Relaxed surfaces of CaRh6Si4 (P-6m2)

Miller indices refer to the conventional cell with roughly a = 7.0 Å, c = 3.8 Å. A slab's termination, or an adsorbate's site, needn't be the most stable one. Unless it was free, the lattice is the bulk crystal's, which may come from another functional.

A (20-21) slab (5 Ca, 30 Rh and 20 Si atoms), relaxed in r2SCAN with the first 14 atoms held:
55
Lattice="6.9771 0 0 3.4885 9.6389 0 0 0 25.9394" pbc="T T F"
Si 3.489 6.65 11.368
Si 6.977 8.376 12.218
Rh 6.977 5.895 12.307
Rh 3.489 3.177 12.69
Rh 2.081 0.71 12.762
Rh 4.896 0.71 12.762
Ca 6.977 2.926 13.002
Si 2.108 5.151 13.231
Si 4.869 5.151 13.231
Rh 4.885 7.619 13.159
Rh 9.069 7.619 13.159
Si 3.489 9.576 13.722
Si 3.489 1.663 14.572
Rh 6.977 8.82 14.661
Rh 6.977 0.084 7.725
Si 6.977 2.529 7.706
Rh 6.977 7.113 8.027
Rh 5.605 4.508 8.109
Rh 8.349 4.508 8.109
Ca 3.489 6.707 8.159
Si 5.639 9.02 8.486
Si 8.315 9.02 8.486
Rh 2.072 1.799 8.605
Rh 4.905 1.799 8.605
Si 3.489 3.74 8.894
Si 6.977 5.508 9.831
Rh 6.977 3.042 10.047
Rh 3.489 0.239 10.378
Rh 5.542 7.437 10.384
Rh 8.412 7.437 10.384
Ca 6.977 0.031 10.618
Rh 2.1 4.707 10.817
Rh 4.877 4.707 10.817
Si 2.118 2.241 10.901
Si 4.86 2.241 10.901
Rh 3.489 6.099 15.043
Rh 2.094 3.641 15.102
Rh 4.883 3.641 15.102
Ca 6.977 5.881 15.303
Rh 1.401 0.888 15.482
Rh 5.576 0.888 15.482
Si 4.888 8.084 15.618
Si 9.066 8.084 15.618
Si 6.977 2.882 16.039
Rh 3.489 2.087 17.039
Si 3.489 4.623 16.985
Rh 3.489 9.054 17.422
Rh 4.906 6.605 17.472
Rh 9.048 6.605 17.472
Rh 5.596 3.829 17.747
Rh 8.358 3.829 17.747
Si 1.314 1.455 17.814
Si 5.663 1.455 17.814
Ca 6.977 8.841 17.797
Si 6.977 5.705 18.214

A (10-10) slab (4 Ca, 24 Rh and 16 Si atoms), relaxed in r2SCAN with the first 14 atoms held:
44
Lattice="6.9771 0 0 0 7.5099 0 0 0 27.1046" pbc="T T F"
Si 1.381 1.877 12.335
Si 5.596 1.877 12.335
Si 1.381 5.632 12.335
Si 5.596 5.632 12.335
Rh 0 0 13.151
Rh 0 3.755 13.151
Ca 3.489 0 13.552
Ca 3.489 3.755 13.552
Rh 1.407 1.877 14.754
Rh 5.57 1.877 14.754
Rh 1.407 5.632 14.754
Rh 5.57 5.632 14.754
Si 0 0 15.566
Si 0 3.755 15.566
Ca 0 0 7.683
Rh 2.075 1.845 8.763
Rh 4.902 1.845 8.763
Rh 2.075 5.665 8.763
Rh 4.902 5.665 8.763
Si 3.489 0 9.428
Si 3.489 3.755 9.441
Si 0 1.931 9.908
Si 0 5.579 9.908
Rh 1.416 3.755 10.749
Rh 5.561 3.755 10.749
Rh 1.397 0 10.75
Rh 5.58 0 10.75
Rh 3.489 1.867 11.142
Rh 3.489 5.642 11.142
Si 3.489 1.882 15.973
Si 3.489 5.628 15.973
Rh 2.085 0 16.746
Rh 4.892 0 16.746
Rh 2.081 3.755 16.758
Rh 4.896 3.755 16.758
Rh 0 1.861 17.252
Rh 0 5.649 17.252
Si 2.139 1.849 18.345
Si 4.838 1.849 18.345
Si 2.139 5.661 18.345
Si 4.838 5.661 18.345
Rh 3.489 0 19.14
Rh 3.489 3.755 19.126
Ca 0 3.755 19.446

A (10-11) slab (4 Ca, 24 Rh and 16 Si atoms), relaxed in r2SCAN with the first 16 atoms held:
44
Lattice="6.9771 0 0 3.4885 7.114 0 0 0 27.6789" pbc="T T F"
Si 2.108 4.007 11.863
Si 4.869 4.007 11.863
Si 3.489 0.271 11.974
Rh 4.885 6.36 12.612
Rh 9.069 6.36 12.612
Rh 2.081 1.952 13.14
Rh 4.896 1.952 13.14
Si 6.977 0.906 13.79
Rh 3.489 4.305 13.889
Ca 6.977 3.964 14.1
Rh 6.977 6.996 14.427
Si 4.869 5.988 15.053
Si 9.085 5.988 15.053
Si 3.489 2.253 15.163
Rh 1.397 1.227 15.801
Rh 5.58 1.227 15.801
Rh 3.489 0.519 7.683
Ca 3.489 6.934 7.801
Rh 6.977 2.995 8.105
Si 2.094 2.09 8.664
Si 4.883 2.09 8.664
Si 6.977 5.379 8.811
Rh 4.914 4.365 9.508
Rh 9.04 4.365 9.508
Rh 5.549 7.08 9.935
Rh 8.405 7.08 9.935
Si 3.489 6.001 10.606
Rh 3.489 2.293 10.698
Ca 6.977 1.979 10.889
Rh 6.977 5.029 11.27
Rh 2.094 3.942 16.313
Rh 4.883 3.942 16.313
Si 6.977 2.854 16.971
Rh 3.489 6.3 17.089
Ca 6.977 5.985 17.242
Rh 3.489 1.843 17.619
Si 1.401 0.855 18.271
Si 5.576 0.855 18.271
Si 3.489 4.273 18.423
Rh 5.593 3.177 18.851
Rh 8.361 3.177 18.851
Rh 4.965 5.915 19.469
Rh 8.989 5.915 19.469
Si 6.977 4.792 19.909

A (21-31) slab (6 Ca, 36 Rh and 24 Si atoms), relaxed in r2SCAN with the first 25 atoms held:
66
Lattice="7.9233 0 0 0.4871 10.2392 0 0 0 26.1398" pbc="T T F"
Rh 4.502 2.499 10.825
Si 6.305 6.585 10.816
Ca 3.559 5.339 11.412
Rh 3.009 0.234 11.672
Rh 0.837 4.091 11.989
Si 2.593 8.198 11.995
Si 6.631 2.816 12.063
Rh 0.487 6.91 12.064
Rh 5.741 0.522 12.399
Si 2.669 2.568 12.402
Rh 0.55 1.303 12.453
Rh 6.281 5.168 12.776
Si 8.084 9.255 12.767
Ca 5.339 8.008 13.364
Rh 4.789 2.903 13.623
Si 3.885 0.628 13.946
Rh 2.616 6.761 13.94
Si 0.487 5.485 14.014
Rh 2.267 9.58 14.015
Rh 7.521 3.191 14.35
Rh 2.329 3.972 14.404
Si 4.449 5.237 14.353
Si 1.453 1.685 14.719
Rh 8.061 7.838 14.727
Ca 6.631 0.438 15.315
Ca 8.351 10.068 7.625
Rh 8.008 5.068 7.972
Rh 4.852 1.645 8.197
Si 6.777 3.003 8.159
Rh 5.692 8.977 8.15
Si 3.612 7.718 8.275
Rh 2.673 5.44 8.488
Si 7.413 7.354 8.541
Rh 5.362 6.185 8.693
Si 4.499 3.943 8.827
Rh 3.232 10.033 8.88
Ca 1.806 2.639 9.374
Rh 1.665 7.81 9.647
Rh 7.003 1.416 9.982
Si 4.858 0.17 10.083
Si 0.884 5.514 10.088
Rh 6.659 4.245 10.177
Si 1.393 10.138 10.429
Rh 4.436 8.112 10.502
Rh 7.179 8.878 10.523
Rh 6.564 5.543 15.541
Rh 3.568 1.995 15.926
Si 5.691 3.293 15.919
Rh 4.355 9.409 15.855
Si 2.247 8.151 15.986
Rh 1.37 5.83 16.345
Rh 4.084 6.591 16.301
Si 6.21 7.889 16.267
Si 3.222 4.356 16.728
Rh 1.417 0.333 16.753
Ca 0.493 3.146 17.422
Rh 0.393 8.25 17.486
Si 7.374 6.092 17.746
Rh 5.736 1.851 17.823
Si 3.576 0.543 17.884
Rh 5.41 4.678 17.932
Si 7.407 0.237 18.131
Rh 3.132 8.493 18.185
Rh 5.851 9.262 18.169
Rh 3.336 2.867 18.489
Si 4.965 7.055 18.454

A (10-10) slab (2 Ca, 12 Rh and 8 Si atoms), relaxed in r2SCAN with the first 8 atoms held:
22
Lattice="3.755 0 0 0 6.9771 0 0 0 25.903" pbc="T T F"
Si 1.877 2.108 11.134
Si 1.877 4.869 11.134
Rh 0 3.489 11.949
Ca 0 0 12.351
Rh 1.877 2.081 13.552
Rh 1.877 4.896 13.552
Si 0 3.489 14.365
Si 1.877 0 14.785
Rh 1.877 1.416 7.573
Rh 1.877 5.561 7.573
Si 0 0 8.259
Si 1.877 3.489 8.673
Rh 0 2.089 9.561
Rh 0 4.888 9.561
Rh 1.877 0 9.921
Rh 0 1.41 15.572
Rh 0 5.567 15.572
Rh 1.877 3.489 16.059
Si 1.877 1.324 17.169
Si 1.877 5.653 17.169
Rh 0 0 17.97
Ca 0 3.489 18.216

A (11-21) slab (5 Ca, 30 Rh and 20 Si atoms), relaxed in r2SCAN with the first 22 atoms held:
55
Lattice="7.9233 0 0 -1.2924 7.8172 0 0 0 27.0418" pbc="T T F"
Rh 6.631 3.457 11.355
Rh 4.502 1.592 11.61
Si 0.813 4.721 11.61
Rh 1.717 7.005 11.865
Si 6.305 5.552 12.622
Rh 4.449 7.102 12.641
Rh 0.55 0.028 12.888
Si 6.631 1.59 12.888
Ca 3.559 4.196 12.888
Rh 0.837 2.844 13.135
Si 2.669 1.266 13.154
Rh 0.487 5.555 13.911
Rh 6.281 3.69 14.166
Si 2.593 6.819 14.166
Rh 4.789 1.285 14.42
Rh 7.521 1.383 15.197
Si 0.161 7.649 15.177
Rh 2.329 2.125 15.444
Si 0.487 3.688 15.444
Ca 5.339 6.294 15.444
Si 4.449 3.363 15.71
Rh 2.616 4.942 15.69
Si 2.814 1.422 7.639
Rh 0.968 2.85 7.62
Ca 6.597 7.75 7.729
Rh 3.654 3.628 7.943
Si 1.835 5.124 7.895
Rh 3.903 6.452 8.086
Si 5.622 4.855 8.178
Rh 4.901 1.335 8.793
Si 6.946 2.598 9.009
Rh 1.409 7.294 8.96
Rh -0.135 4.907 9.213
Si 4.559 3.432 10.093
Rh 2.656 5.021 10.141
Si 3.553 7.329 10.321
Ca 1.745 2.119 10.357
Rh 5.402 5.765 10.396
Rh 7.004 0.74 10.57
Si -0.394 6.976 10.569
Rh 2.261 7.65 16.438
Si 5.688 1.062 16.702
Rh 0.112 5.786 16.685
Rh 6.556 3.355 16.905
Si 3.23 1.957 17.833
Rh 1.355 3.47 17.801
Rh 4.105 4.208 17.896
Si 2.257 5.755 18.008
Ca 0.506 0.58 18.155
Si 6.147 5.48 18.231
Rh 4.384 7.009 18.218
Rh 5.455 1.792 18.895
Rh 3.285 0.013 19.15
Si 7.27 3.377 19.145
Rh 0.246 5.541 19.376

A (30-31) slab (6 Ca, 36 Rh and 24 Si atoms), relaxed in r2SCAN with the first 26 atoms held:
66
Lattice="6.9771 0 0 3.4885 12.7831 0 0 0 25.4844" pbc="T T F"
Si 4.869 8.848 10.875
Si 9.085 8.848 10.875
Si 3.489 2.357 11.06
Ca 6.977 6.618 11.06
Rh 2.081 4.396 11.231
Rh 4.896 4.396 11.231
Rh 6.977 12.717 11.604
Rh 1.397 1.786 12.124
Rh 5.58 1.786 12.124
Si 6.977 3.813 12.317
Rh 3.489 10.117 12.481
Si 4.869 12.157 12.65
Si 9.085 12.157 12.65
Si 3.489 5.666 12.835
Ca 6.977 9.927 12.835
Rh 4.896 7.705 13.006
Rh 9.058 7.705 13.006
Rh 3.489 3.243 13.379
Rh 1.397 5.095 13.899
Rh 5.58 5.095 13.899
Si 6.977 7.122 14.092
Rh 6.977 0.643 14.256
Si 1.381 2.683 14.425
Si 5.596 2.683 14.425
Ca 3.489 0.453 14.61
Si 3.489 8.975 14.61
Ca 3.489 12.648 7.638
Si 6.977 8.497 7.701
Rh 5.595 10.532 7.762
Rh 8.359 10.532 7.762
Rh 6.977 6.122 8.181
Rh 4.908 7.971 8.709
Rh 9.045 7.971 8.709
Si 3.488 9.918 8.682
Rh 3.489 3.602 8.98
Si 2.159 5.583 9.063
Si 4.818 5.583 9.063
Ca 6.977 3.317 9.232
Si 6.977 11.906 9.206
Rh 4.885 1.092 9.45
Rh 2.092 1.092 9.45
Rh 6.977 9.474 9.906
Rh 4.882 11.266 10.359
Rh 9.072 11.266 10.359
Si 6.977 0.516 10.522
Rh 3.488 6.803 10.757
Rh 4.886 11.018 14.753
Rh 9.068 11.018 14.754
Rh 3.489 6.521 15.209
Rh 5.576 8.397 15.61
Rh 8.378 8.397 15.61
Si 6.977 10.422 15.836
Rh 6.977 3.952 16.03
Si 5.63 6.039 16.171
Si 8.324 6.039 16.171
Si 3.489 12.287 16.442
Rh 1.419 1.55 16.544
Rh 5.558 1.549 16.544
Ca 3.489 3.785 16.46
Rh 3.489 9.824 16.932
Rh 5.599 11.656 17.328
Rh 8.355 11.656 17.329
Si 3.489 0.806 17.477
Rh 6.977 7.373 17.754
Si 5.611 9.326 17.831
Si 8.343 9.325 17.831

A (11-20) slab (3 Ca, 18 Rh and 12 Si atoms), relaxed in r2SCAN:
33
Lattice="3.755 0 0 0 12.0846 0 0 0 24.8117" pbc="T T F"
Rh 1.877 1.145 7.565
Rh 0 9.286 7.6
Si 1.877 10.893 7.624
Si 0 2.048 8.824
Ca 0 6.034 8.878
Si 1.877 8.542 8.943
Rh 1.877 3.622 8.951
Rh 0 11.692 8.987
Rh 1.877 1.22 10.316
Rh 0 9.25 10.348
Si 1.877 10.893 10.357
Rh 0 3.216 10.996
Si 1.877 4.808 11.006
Rh 1.877 7.218 10.96
Ca 0 0.025 12.406
Si 1.877 2.393 12.406
Rh 0 5.624 12.406
Si 0 8.021 12.406
Rh 1.877 9.643 12.406
Rh 0 3.216 13.815
Si 1.877 4.808 13.805
Rh 1.877 7.218 13.852
Rh 1.877 1.22 14.496
Rh 0 9.25 14.464
Si 1.877 10.893 14.455
Rh 0 11.692 15.824
Rh 1.877 3.622 15.861
Ca 0 6.034 15.934
Si 1.877 8.542 15.869
Si 0 2.048 15.988
Rh 1.877 1.145 17.247
Rh 0 9.286 17.212
Si 1.877 10.893 17.188
